Relaxed structures: P42/mnm TiO2(100) on Fm-3m GeTe(100)

4 cells of TiO2(100) on 3 of GeTe(100), with [001] along [001]; the film is strained by +0.5% and −2.8% in the plane and +1.7% along its normal. The learned potential PET-MAD placed the film on the substrate, for up to three pairs of terminations. DFT then relaxed up to 6 Å on each side of the interface, with the rest of the substrate held and the rest of the film rigid, and the same atoms of each slab alone.

The strained slab of P42/mnm TiO2(100) alone (64 O and 32 Ti atoms), relaxed in r2SCAN+rVV10:
96
Lattice="4.2036 4.2036 0 -8.4071 4.2036 0 0 0 32" pbc="T T F"
O 0.708 2.112 6.931
O -4.546 3.163 6.93
O 2.81 4.213 6.93
O -2.445 5.265 6.931
Ti 0.033 0.685 7.881
Ti 2.135 2.787 7.881
Ti -3.12 3.838 7.881
Ti -1.018 5.939 7.881
O -3.33 1.947 8.659
O -1.228 4.048 8.659
O -6.482 5.099 8.659
O -4.381 7.201 8.659
O -0.768 1.484 9.316
O 1.334 3.586 9.316
O -3.92 4.637 9.315
O -1.819 6.739 9.315
Ti -0.457 3.269 10.155
Ti -5.71 4.32 10.154
Ti 1.645 5.37 10.155
Ti -3.609 6.423 10.156
O -2.099 2.814 11.034
O -7.353 3.866 11.034
O 0.003 4.916 11.034
O -5.251 5.967 11.034
O 0.529 2.286 11.616
O -4.726 3.337 11.616
O 2.631 4.387 11.616
O -2.624 5.438 11.616
Ti 0.044 0.573 12.502
Ti 2.146 2.675 12.502
Ti -3.108 3.726 12.502
Ti -1.007 5.828 12.502
O -3.478 2.103 13.408
O -1.376 4.205 13.408
O -6.63 5.255 13.408
O -4.528 7.357 13.408
O -0.851 1.581 13.929
O 1.251 3.683 13.929
O -4.004 4.734 13.929
O -1.902 6.836 13.929
Ti -0.477 3.205 14.832
Ti -5.731 4.256 14.832
Ti 1.625 5.307 14.832
Ti -3.63 6.358 14.832
O -2.101 2.824 15.739
O -7.355 3.875 15.739
O 0.001 4.926 15.739
O -5.254 5.977 15.739
O 0.526 2.297 16.262
O -4.728 3.348 16.262
O 2.628 4.399 16.262
O -2.627 5.45 16.262
Ti 0.044 0.573 17.166
Ti 2.146 2.675 17.166
Ti -3.108 3.726 17.166
Ti -1.007 5.828 17.166
O -3.478 2.103 18.073
O -1.376 4.205 18.073
O -6.63 5.255 18.073
O -4.528 7.357 18.073
O -0.851 1.581 18.594
O 1.251 3.683 18.594
O -4.004 4.734 18.594
O -1.902 6.836 18.594
Ti -0.477 3.205 19.497
Ti -5.731 4.256 19.497
Ti 1.625 5.307 19.497
Ti -3.63 6.358 19.497
O -2.08 2.809 20.391
O -7.335 3.86 20.391
O 0.021 4.911 20.391
O -5.233 5.962 20.391
O 0.54 2.287 20.965
O -4.714 3.338 20.965
O 2.642 4.389 20.965
O -2.612 5.44 20.965
Ti 0.059 0.64 21.845
Ti 2.161 2.742 21.845
Ti -3.094 3.793 21.845
Ti -0.992 5.894 21.845
O -3.393 2.017 22.695
O -1.291 4.118 22.695
O -6.545 5.169 22.695
O -4.444 7.271 22.695
O -0.691 1.423 23.345
O 1.41 3.525 23.345
O -3.844 4.576 23.345
O -1.742 6.678 23.345
Ti -0.487 3.318 24.118
Ti -5.742 4.369 24.118
Ti 1.615 5.42 24.118
Ti -3.64 6.471 24.118
O -1.911 2.642 25.071
O -7.165 3.693 25.071
O 0.191 4.744 25.071
O -5.064 5.795 25.071
